Relaxed structures from a DFT study of these cases:
- rutile TiO2 with 1 Ga for Ti and 1 Ta for Ti in 8 formula units; lowest arrangement found, stress-free
- anatase TiO2 with 1 Ga for Ti and 1 Ta for Ti in 8 formula units; lowest arrangement found, stress-free
- α-PbO2-type TiO2 with 1 Ga for Ti and 1 Ta for Ti in 8 formula units; lowest arrangement found, stress-free

They can include metastable forms, forms that only their symmetry keeps from distorting, and reference structures, such as a clean host or a free molecule. Many lattices were held, and may come from another functional. Learned potentials proposed many of the starting structures, and made any amorphous part.

A crystal, started in the rutile structure (GaTaTi6O16), loosely relaxed in PBEsol with the lattice free:
{"group": "Cm", "cell": {"a": 13.517, "b": 6.507, "c": 6.536, "beta": 118.85}, "sites": [["Ga", "2a", 0.1328, 0, 0.6394], ["O", "2a", 0.0064, 0, 0.3142], ["O", "2a", 0.0075, 0, 0.7142], ["O", "2a", 0.0107, 0.5, 0.2129], ["O", "2a", 0.0123, 0.5, 0.8208], ["O", "2a", 0.2596, 0, 0.5654], ["O", "2a", 0.2599, 0.5, 0.0709], ["O", "2a", 0.2604, 0.5, 0.4614], ["O", "2a", 0.2608, 0, 0.9666], ["O", "4b", 0.1346, 0.1957, 0.1415], ["O", "4b", 0.1354, 0.3066, 0.641], ["O", "4b", 0.3843, 0.3054, 0.8903], ["O", "4b", 0.3854, 0.1948, 0.3924], ["Ta", "2a", 0.3853, 0, 0.8837], ["Ti", "2a", 0.0121, 0.5, 0.5122], ["Ti", "2a", 0.0144, 0, 0.0299], ["Ti", "2a", 0.1444, 0.5, 0.1506], ["Ti", "2a", 0.256, 0.5, 0.7688], ["Ti", "2a", 0.2623, 0, 0.2628], ["Ti", "2a", 0.392, 0.5, 0.4092]]}

A crystal, started in the rutile structure (GaTaTi6O16), loosely relaxed in PBEsol with the lattice free:
{"group": "Cm", "cell": {"a": 13.519, "b": 6.521, "c": 6.52, "beta": 118.73}, "sites": [["Ga", "2a", 0.1249, 0, 0.6265], ["O", "2a", 0.0021, 0.5, 0.1989], ["O", "2a", 0.0022, 0.5, 0.8093], ["O", "2a", 0.2502, 0.5, 0.0595], ["O", "2a", 0.2505, 0.5, 0.4475], ["O", "2a", 0.2525, 0, 0.5556], ["O", "2a", 0.2532, 0, 0.952], ["O", "2a", 0.497, 0.5, 0.3005], ["O", "2a", 0.4977, 0.5, 0.6996], ["O", "4b", 0.124, 0.3039, 0.6257], ["O", "4b", 0.1262, 0.1952, 0.1282], ["O", "4b", 0.3761, 0.195, 0.3778], ["O", "4b", 0.3766, 0.3028, 0.878], ["Ta", "2a", 0.2492, 0.5, 0.7585], ["Ti", "2a", 0.0061, 0, 0.0204], ["Ti", "2a", 0.1219, 0.5, 0.1247], ["Ti", "2a", 0.2509, 0, 0.2358], ["Ti", "2a", 0.3718, 0, 0.8523], ["Ti", "2a", 0.3812, 0.5, 0.3976], ["Ti", "2a", 0.496, 0, 0.4853]]}

A crystal, started in the rutile structure (GaTaTi6O16), relaxed in PBEsol with the lattice free:
{"group": "Cm", "cell": {"a": 13.517, "b": 6.53, "c": 6.518, "beta": 118.78}, "sites": [["Ga", "2a", 0.3692, 0, 0.8734], ["O", "2a", 0.2425, 0, 0.9431], ["O", "2a", 0.243, 0, 0.5514], ["O", "2a", 0.2451, 0.5, 0.0548], ["O", "2a", 0.2463, 0.5, 0.4447], ["O", "2a", 0.4947, 0.5, 0.6942], ["O", "2a", 0.4955, 0, 0.7989], ["O", "2a", 0.4958, 0.5, 0.3057], ["O", "2a", 0.497, 0, 0.1977], ["O", "4b", 0.1181, 0.1975, 0.1213], ["O", "4b", 0.1209, 0.3048, 0.6241], ["O", "4b", 0.3695, 0.307, 0.8746], ["O", "4b", 0.3713, 0.197, 0.3732], ["Ta", "2a", 0.2436, 0, 0.2534], ["Ti", "2a", 0.0004, 0.5, 0.4875], ["Ti", "2a", 0.114, 0.5, 0.0962], ["Ti", "2a", 0.116, 0, 0.631], ["Ti", "2a", 0.2453, 0.5, 0.7358], ["Ti", "2a", 0.3667, 0.5, 0.3699], ["Ti", "2a", 0.4864, 0.5, 0.9993]]}

A crystal, started in the rutile structure (GaTaTi6O16), relaxed in r2SCAN+rVV10 with the lattice free:
{"group": "Cm", "cell": {"a": 13.539, "b": 6.517, "c": 6.496, "beta": 118.64}, "sites": [["Ga", "2a", 0.3693, 0, 0.8733], ["O", "2a", 0.2429, 0, 0.9431], ["O", "2a", 0.2433, 0, 0.5516], ["O", "2a", 0.2448, 0.5, 0.0539], ["O", "2a", 0.246, 0.5, 0.4444], ["O", "2a", 0.4949, 0.5, 0.6943], ["O", "2a", 0.4954, 0, 0.7992], ["O", "2a", 0.4956, 0.5, 0.3047], ["O", "2a", 0.4963, 0, 0.1971], ["O", "4b", 0.1183, 0.1974, 0.1217], ["O", "4b", 0.1208, 0.3045, 0.6238], ["O", "4b", 0.3695, 0.3064, 0.874], ["O", "4b", 0.3711, 0.1971, 0.3733], ["Ta", "2a", 0.2439, 0, 0.2517], ["Ti", "2a", 0.0006, 0.5, 0.4905], ["Ti", "2a", 0.1136, 0.5, 0.0995], ["Ti", "2a", 0.1164, 0, 0.6276], ["Ti", "2a", 0.2459, 0.5, 0.7397], ["Ti", "2a", 0.3666, 0.5, 0.3706], ["Ti", "2a", 0.4867, 0.5, 0.9967]]}

A crystal, started in the rutile structure (GaTaTi6O16), relaxed in LDA with the lattice free:
{"group": "Cm", "cell": {"a": 13.415, "b": 6.474, "c": 6.453, "beta": 118.71}, "sites": [["Ga", "2a", 0.3695, 0, 0.8731], ["O", "2a", 0.2429, 0, 0.9427], ["O", "2a", 0.243, 0, 0.5512], ["O", "2a", 0.245, 0.5, 0.0538], ["O", "2a", 0.2454, 0.5, 0.4436], ["O", "2a", 0.4948, 0.5, 0.6944], ["O", "2a", 0.4956, 0, 0.7983], ["O", "2a", 0.4956, 0.5, 0.3043], ["O", "2a", 0.4967, 0, 0.1981], ["O", "4b", 0.1177, 0.1978, 0.1207], ["O", "4b", 0.1211, 0.3041, 0.6244], ["O", "4b", 0.3693, 0.3061, 0.8736], ["O", "4b", 0.3717, 0.1976, 0.3742], ["Ta", "2a", 0.2439, 0, 0.2499], ["Ti", "2a", 0.0007, 0.5, 0.4931], ["Ti", "2a", 0.1139, 0.5, 0.1025], ["Ti", "2a", 0.116, 0, 0.6243], ["Ti", "2a", 0.2456, 0.5, 0.7417], ["Ti", "2a", 0.3665, 0.5, 0.3714], ["Ti", "2a", 0.4868, 0.5, 0.9951]]}

A crystal, started in the columbite structure (1 Ga, 16 O, 1 Ta and 6 Ti atoms), loosely relaxed in PBEsol with the lattice free:
24
Lattice="-0.0021 -0.0018 4.9001 4.5727 5.5259 -0.0039 -4.5554 5.5116 0" pbc="T T T"
O -1.221 2.195 0.376
O -0.986 4.931 0.356
O 3.553 4.919 0.363
O -1.162 7.693 0.379
Ga 0 0.954 1.222
Ti -2.207 3.761 1.186
Ti 2.337 3.821 1.203
Ti 0.148 6.556 1.175
O 1.289 2.195 2.023
O 1.097 4.94 2.029
O 1.295 7.69 2.035
O -3.451 4.911 2.068
O -1.179 3.472 2.824
O -0.962 6.206 2.814
O -1.189 8.98 2.824
O 3.568 6.229 2.862
Ta -2.267 7.349 3.634
Ti 0.081 10.108 3.639
Ti 0.03 4.616 3.654
Ti 2.414 7.372 3.679
O 1.293 3.468 4.481
O -3.483 6.197 4.499
O 1.102 6.228 4.479
O 1.296 9.008 4.489

A crystal, started in the columbite structure (GaTaTi6O16), loosely relaxed in PBEsol with the lattice free:
{"group": "C2", "cell": {"a": 9.127, "b": 11.035, "c": 4.9, "beta": 90.25}, "sites": [["Ga", "2b", 0, 0.587, 0.5], ["O", "4c", 0.1131, 0.9433, 0.3314], ["O", "4c", 0.1139, 0.0608, 0.8304], ["O", "4c", 0.1143, 0.5605, 0.8356], ["O", "4c", 0.1174, 0.4423, 0.3311], ["O", "4c", 0.1341, 0.811, 0.8325], ["O", "4c", 0.1347, 0.1931, 0.3253], ["O", "4c", 0.1383, 0.3092, 0.8266], ["O", "4c", 0.1383, 0.6952, 0.3307], ["Ta", "2a", 0, 0.4124, 0], ["Ti", "2a", 0, 0.9186, 0], ["Ti", "2b", 0, 0.0937, 0.5], ["Ti", "4c", 0.2389, 0.8348, 0.5035], ["Ti", "4c", 0.2457, 0.6626, 0.0064]]}

A crystal, started in the columbite structure (GaTaTi6O16), loosely relaxed in PBEsol with the lattice free:
{"group": "C2", "cell": {"a": 9.135, "b": 11.034, "c": 4.903, "beta": 90.31}, "sites": [["Ga", "2a", 0, 0.9177, 0], ["O", "4c", 0.113, 0.5577, 0.8311], ["O", "4c", 0.1141, 0.9407, 0.3352], ["O", "4c", 0.1154, 0.4415, 0.3332], ["O", "4c", 0.1162, 0.06, 0.8275], ["O", "4c", 0.1347, 0.6908, 0.331], ["O", "4c", 0.1355, 0.1895, 0.3264], ["O", "4c", 0.1371, 0.3062, 0.8266], ["O", "4c", 0.1377, 0.8065, 0.8314], ["Ta", "2a", 0, 0.4098, 0], ["Ti", "2b", 0, 0.0883, 0.5], ["Ti", "2b", 0, 0.5904, 0.5], ["Ti", "4c", 0.2356, 0.8363, 0.5095], ["Ti", "4c", 0.2482, 0.1629, 0.0023]]}

A crystal, started in the columbite structure (GaTaTi6O16), loosely relaxed in PBEsol with the lattice free:
{"group": "C2", "cell": {"a": 9.132, "b": 11.035, "c": 4.905, "beta": 90.42}, "sites": [["Ga", "2a", 0, 0.0807, 0], ["O", "4c", 0.1129, 0.5548, 0.3315], ["O", "4c", 0.1147, 0.0557, 0.3341], ["O", "4c", 0.1155, 0.9365, 0.8283], ["O", "4c", 0.1161, 0.4386, 0.8335], ["O", "4c", 0.1345, 0.6882, 0.8318], ["O", "4c", 0.1349, 0.8066, 0.3321], ["O", "4c", 0.1375, 0.3038, 0.3262], ["O", "4c", 0.1386, 0.1899, 0.8252], ["Ta", "2b", 0, 0.409, 0.5], ["Ti", "2a", 0, 0.5895, 0], ["Ti", "2b", 0, 0.9103, 0.5], ["Ti", "4c", 0.2412, 0.1574, 0.5058], ["Ti", "4c", 0.2418, 0.8299, 0.0068]]}

A crystal, started in the columbite structure (1 Ga, 16 O, 1 Ta and 6 Ti atoms), relaxed in PBEsol with the lattice free:
24
Lattice="0.008 0.003 4.9039 4.5658 5.5233 0.0108 -4.5573 5.5162 -0.0041" pbc="T T T"
O -1.255 2.133 0.389
O -1.041 4.867 0.396
O 3.555 4.892 0.409
O -1.203 7.612 0.4
Ta 0.004 0.961 1.233
Ga 2.293 3.676 1.242
Ti -2.238 3.758 1.232
Ti 0.037 6.429 1.251
O 1.258 2.12 2.094
O -3.51 4.872 2.062
O 1.032 4.893 2.07
O 1.25 7.633 2.062
O -1.229 3.41 2.832
O -1.023 6.182 2.853
O 3.512 6.171 2.882
O -1.208 8.926 2.88
Ti 0.085 4.527 3.66
Ti -2.179 7.327 3.721
Ti 2.214 7.365 3.667
Ti -0.033 10.03 3.715
O 1.247 3.413 4.509
O -3.484 6.172 4.502
O 1.063 6.174 4.515
O 1.261 8.929 4.515

A crystal, started in the columbite structure (1 Ga, 16 O, 1 Ta and 6 Ti atoms), loosely relaxed in r2SCAN+rVV10 with the lattice free:
24
Lattice="0.008 0.0024 4.9069 4.5588 5.5196 0.0102 -4.5519 5.5139 -0.0047" pbc="T T T"
O -1.249 2.135 0.387
O -1.042 4.869 0.395
O 3.543 4.89 0.409
O -1.201 7.615 0.4
Ta 0.004 0.964 1.234
Ga 2.291 3.675 1.242
Ti -2.238 3.757 1.233
Ti 0.032 6.427 1.25
O 1.254 2.123 2.092
O -3.504 4.875 2.065
O 1.038 4.889 2.072
O 1.242 7.632 2.065
O -1.224 3.402 2.832
O -1.027 6.174 2.853
O 3.505 6.164 2.88
O -1.207 8.918 2.875
Ti 0.089 4.522 3.66
Ti -2.177 7.327 3.721
Ti 2.21 7.357 3.669
Ti -0.037 10.024 3.717
O 1.244 3.405 4.517
O -3.478 6.166 4.507
O 1.065 6.166 4.519
O 1.254 8.92 4.519

A crystal, started in the columbite structure (1 Ga, 16 O, 1 Ta and 6 Ti atoms), loosely relaxed in LDA with the lattice free:
24
Lattice="0.0105 0.0031 4.8679 4.5292 5.4689 0.0133 -4.5238 5.4644 -0.0063" pbc="T T T"
O -1.25 2.119 0.38
O -1.032 4.823 0.391
O 3.521 4.844 0.413
O -1.194 7.544 0.4
Ta 0.004 0.957 1.224
Ga 2.277 3.639 1.235
Ti -2.228 3.717 1.222
Ti 0.034 6.361 1.24
O -3.484 4.829 2.048
O 1.239 7.566 2.042
O 1.253 2.104 2.086
O 1.029 4.845 2.052
O -1.217 3.372 2.81
O -1.013 6.115 2.833
O 3.483 6.106 2.868
O -1.201 8.839 2.857
Ti 0.086 4.487 3.635
Ti 2.197 7.299 3.638
Ti -2.16 7.262 3.694
Ti -0.035 9.939 3.689
O 1.24 3.374 4.482
O -3.457 6.107 4.463
O 1.056 6.109 4.48
O 1.25 8.843 4.483
